Relaxed structures: R-3m PtCoO2(0001) on P-6m2 ZrTe(11-20)

7 cells of PtCoO2(0001) on 2 of ZrTe(11-20), with [41-50] along [1-101]; the film is strained by +4.0% and +1.6% in the plane and −0.9% along its normal. The learned potential PET-MAD placed the film on the substrate, for up to three pairs of terminations. DFT then relaxed up to 6 Å on each side of the interface, with the rest of the substrate held and the rest of the film rigid, and the same atoms of each slab alone.

The interface (14 Co, 28 O, 14 Pt, 14 Te and 14 Zr atoms), relaxed in r2SCAN+rVV10:
84
Lattice="3.8735 6.5565 0 -3.8735 6.5565 0 0 0 38.4" pbc="T T F"
Te -1.938 4.064 7.372
Te 1.936 4.064 7.372
Zr -0.004 6.012 8.269
Zr -0.004 12.568 8.269
Zr 0.001 3.297 9.591
Te -1.938 7.626 9.628
Te 1.936 7.626 9.628
Zr 0.001 9.854 9.591
Te -1.937 4.335 11.516
Te 1.936 4.335 11.516
Zr 0 6.511 11.534
Zr 0 13.068 11.534
Zr 0 3.278 13.421
Te -1.937 7.649 13.421
Te 1.937 7.649 13.421
Zr 0 9.835 13.421
Te -1.943 4.351 15.326
Te 1.937 4.364 15.336
Zr 0 6.537 15.297
Zr 0 13.098 15.302
Zr 0.02 3.246 17.197
Te -1.928 7.584 17.243
Te 1.931 7.61 17.235
Zr -0.033 9.799 17.224
Te -1.941 4.341 18.976
Te 1.88 4.24 19.2
Zr -0.015 0.097 19.359
Zr 0.056 6.639 19.372
Pt 0.689 2.3 20.912
Pt -0.341 8.593 21.053
Pt -2.012 6.462 21.234
Pt 2.14 7.307 21.199
Pt -1.856 3.62 21.349
Pt -0.51 11.391 21.31
Pt 0.585 5.051 21.388
O 0.905 2.624 23.341
O -1.85 3.556 23.393
O 0.348 5.446 23.399
O -2.381 6.389 23.382
O 2.564 7.336 23.381
O -0.202 8.289 23.352
O -0.718 11.075 23.399
Co -0.726 2.323 24.305
Co 1.473 4.195 24.303
Co -1.295 5.144 24.322
Co 0.921 7.031 24.302
Co -1.846 7.961 24.287
Co 0.367 9.82 24.315
Co -0.184 12.642 24.314
O 0.383 1.091 25.241
O -0.172 3.892 25.245
O 2.033 5.775 25.243
O -0.732 6.716 25.242
O 1.482 8.577 25.246
O -1.289 9.52 25.239
O 0.932 11.395 25.25
Pt 0.374 1.089 27.241
Pt -0.179 3.899 27.241
Pt 2.034 5.772 27.241
Pt -0.732 6.709 27.241
Pt 1.481 8.582 27.241
Pt -1.286 9.519 27.241
Pt 0.928 11.392 27.241
O 0.372 1.09 29.212
O -0.181 3.9 29.212
O 2.033 5.773 29.212
O -0.734 6.709 29.212
O 1.479 8.583 29.212
O -1.288 9.519 29.212
O 0.926 11.393 29.212
Co 0.934 2.656 30.178
Co -1.832 3.592 30.178
Co 0.381 5.465 30.178
Co -2.386 6.402 30.178
Co 2.594 7.339 30.178
Co -0.172 8.275 30.178
Co -0.726 11.085 30.178
O -0.722 2.346 31.018
O 1.492 4.219 31.018
O -1.275 5.156 31.018
O 0.938 7.029 31.018
O -1.829 7.966 31.018
O 0.385 9.839 31.018
O -0.168 12.649 31.018

The strained slab of R-3m PtCoO2(0001) alone (14 Co, 28 O and 14 Pt atoms), relaxed in r2SCAN+rVV10:
56
Lattice="3.8735 6.5565 0 -3.8735 6.5565 0 0 0 23.04" pbc="T T F"
Pt 0.939 2.631 6.709
Pt -1.828 3.567 6.709
Pt 0.386 5.441 6.709
Pt -2.381 6.377 6.709
Pt 2.599 7.314 6.709
Pt -0.168 8.251 6.709
Pt -0.721 11.061 6.709
O 0.922 2.622 8.719
O -1.845 3.558 8.719
O 0.368 5.431 8.719
O -2.399 6.368 8.719
O 2.581 7.305 8.719
O -0.185 8.242 8.719
O -0.739 11.051 8.719
Co -0.732 2.314 9.651
Co 1.481 4.187 9.651
Co -1.285 5.124 9.651
Co 0.928 6.997 9.651
Co -1.839 7.934 9.651
Co 0.375 9.807 9.651
Co -0.179 12.617 9.651
O 0.382 1.07 10.59
O -0.172 3.88 10.59
O 2.042 5.753 10.59
O -0.725 6.69 10.59
O 1.488 8.563 10.59
O -1.278 9.5 10.59
O 0.935 11.373 10.59
Pt 0.38 1.071 12.588
Pt -0.174 3.881 12.588
Pt 2.04 5.754 12.588
Pt -0.727 6.691 12.588
Pt 1.486 8.564 12.588
Pt -1.28 9.501 12.588
Pt 0.933 11.374 12.588
O 0.378 1.071 14.559
O -0.175 3.881 14.559
O 2.038 5.754 14.559
O -0.729 6.691 14.559
O 1.485 8.564 14.559
O -1.282 9.501 14.559
O 0.931 11.374 14.559
Co 0.94 2.637 15.525
Co -1.827 3.574 15.525
Co 0.386 5.447 15.525
Co -2.381 6.384 15.525
Co 2.6 7.32 15.525
Co -0.167 8.257 15.525
Co -0.72 11.067 15.525
O -0.717 2.328 16.365
O 1.497 4.201 16.365
O -1.27 5.138 16.365
O 0.944 7.011 16.365
O -1.823 7.947 16.365
O 0.39 9.821 16.365
O -0.163 12.631 16.365

The interface (14 Co, 28 O, 14 Pt, 14 Te and 14 Zr atoms), relaxed in r2SCAN+rVV10:
84
Lattice="3.8735 6.5565 0 -3.8735 6.5565 0 0 0 38.4" pbc="T T F"
Te -1.938 4.064 7.308
Te 1.936 4.064 7.308
Zr -0.004 6.012 8.205
Zr -0.004 12.568 8.205
Zr 0.001 3.297 9.527
Zr 0.001 9.854 9.527
Te -1.938 7.626 9.564
Te 1.936 7.626 9.564
Te -1.937 4.335 11.452
Te 1.936 4.335 11.452
Zr 0 6.511 11.47
Zr 0 13.068 11.47
Zr 0 3.278 13.357
Te -1.937 7.649 13.357
Te 1.937 7.649 13.357
Zr 0 9.835 13.357
Te -1.934 4.41 15.198
Te 1.922 4.415 15.191
Zr -0.001 0.04 15.302
Zr -0.002 6.593 15.317
Zr -0.018 9.75 16.938
Zr -0.007 3.289 17.035
Te -1.955 7.54 17.384
Te 1.982 7.533 17.377
Te -2.101 4.137 18.848
Te 2.011 4.217 18.861
Zr 0.047 13.02 19.647
Zr -0.105 5.941 19.756
O -0.244 1.486 21.107
O -1.917 6.326 21.125
O 0.208 4.498 21.214
O 0.78 7.206 21.154
O 3.145 5.411 21.266
O -1.36 9.103 21.286
O 1.362 10.026 21.334
Co 0.864 2.842 22.154
Co -1.408 4.707 22.235
Co 1.387 5.665 22.224
Co -0.839 7.577 22.212
Co 1.939 8.468 22.176
Co -0.257 10.324 22.229
Co -3.566 6.61 22.29
O -0.824 3.132 23.113
O 1.917 4.097 23.128
O -0.27 5.977 23.14
O 2.511 6.896 23.141
O 0.304 8.768 23.144
O -2.467 7.889 23.15
O 0.853 11.592 23.179
Pt -0.835 3.147 25.122
Pt 1.919 4.099 25.128
Pt -0.268 5.97 25.131
Pt 2.502 6.898 25.133
Pt -2.477 7.875 25.138
Pt 0.292 8.777 25.134
Pt 0.847 11.591 25.148
O -0.828 3.162 27.119
O 1.939 4.098 27.119
O -0.275 5.972 27.119
O 2.492 6.908 27.119
O -2.488 7.845 27.119
O 0.279 8.781 27.119
O 0.832 11.591 27.119
Co -0.267 1.595 28.053
Co 0.286 4.405 28.053
Co 3.053 5.341 28.053
Co -1.927 6.278 28.053
Co 0.839 7.214 28.053
Co -1.374 9.088 28.053
Co 1.393 10.024 28.053
O 0.846 2.839 28.965
O -1.368 4.712 28.965
O 1.399 5.649 28.965
O -3.581 6.585 28.965
O -0.814 7.522 28.965
O 1.952 8.458 28.965
O -0.261 10.332 28.965
Pt 0.84 2.858 31.029
Pt -1.374 4.732 31.029
Pt 1.393 5.668 31.029
Pt -3.587 6.605 31.029
Pt -0.82 7.542 31.029
Pt 1.946 8.478 31.029
Pt -0.267 10.351 31.029

The strained slab of R-3m PtCoO2(0001) alone (14 Co, 28 O and 14 Pt atoms), relaxed in r2SCAN+rVV10:
56
Lattice="3.8735 6.5565 0 -3.8735 6.5565 0 0 0 23.04" pbc="T T F"
O -0.332 1.589 6.659
O 0.222 4.399 6.659
O 2.988 5.336 6.66
O -1.992 6.272 6.659
O 0.775 7.208 6.659
O -1.439 9.082 6.66
O 1.328 10.018 6.66
Co 0.778 2.835 7.513
Co -1.435 4.708 7.513
Co 1.332 5.645 7.513
Co -3.648 6.581 7.513
Co -0.881 7.518 7.513
Co 1.885 8.454 7.513
Co -0.328 10.328 7.513
O -0.873 3.142 8.48
O 1.894 4.078 8.48
O -0.32 5.952 8.48
O 2.447 6.888 8.48
O -2.533 7.825 8.48
O 0.234 8.762 8.48
O 0.787 11.571 8.48
Pt -0.876 3.144 10.457
Pt 1.891 4.08 10.457
Pt -0.323 5.954 10.457
Pt 2.444 6.89 10.457
Pt -2.536 7.827 10.457
Pt 0.231 8.764 10.457
Pt 0.784 11.573 10.457
O -0.877 3.144 12.456
O 1.889 4.081 12.456
O -0.324 5.954 12.456
O 2.443 6.891 12.456
O -2.537 7.827 12.456
O 0.23 8.764 12.456
O 0.783 11.574 12.456
Co -0.316 1.577 13.39
Co 0.237 4.387 13.39
Co 3.004 5.324 13.39
Co -1.976 6.261 13.39
Co 0.79 7.197 13.39
Co -1.423 9.07 13.39
Co 1.344 10.007 13.39
O 0.797 2.821 14.302
O -1.417 4.694 14.302
O 1.35 5.631 14.302
O -3.63 6.568 14.302
O -0.864 7.504 14.302
O 1.903 8.441 14.302
O -0.31 10.314 14.302
Pt 0.79 2.841 16.366
Pt -1.423 4.714 16.366
Pt 1.344 5.651 16.366
Pt -3.636 6.588 16.366
Pt -0.87 7.524 16.366
Pt 1.897 8.461 16.366
Pt -0.316 10.334 16.366
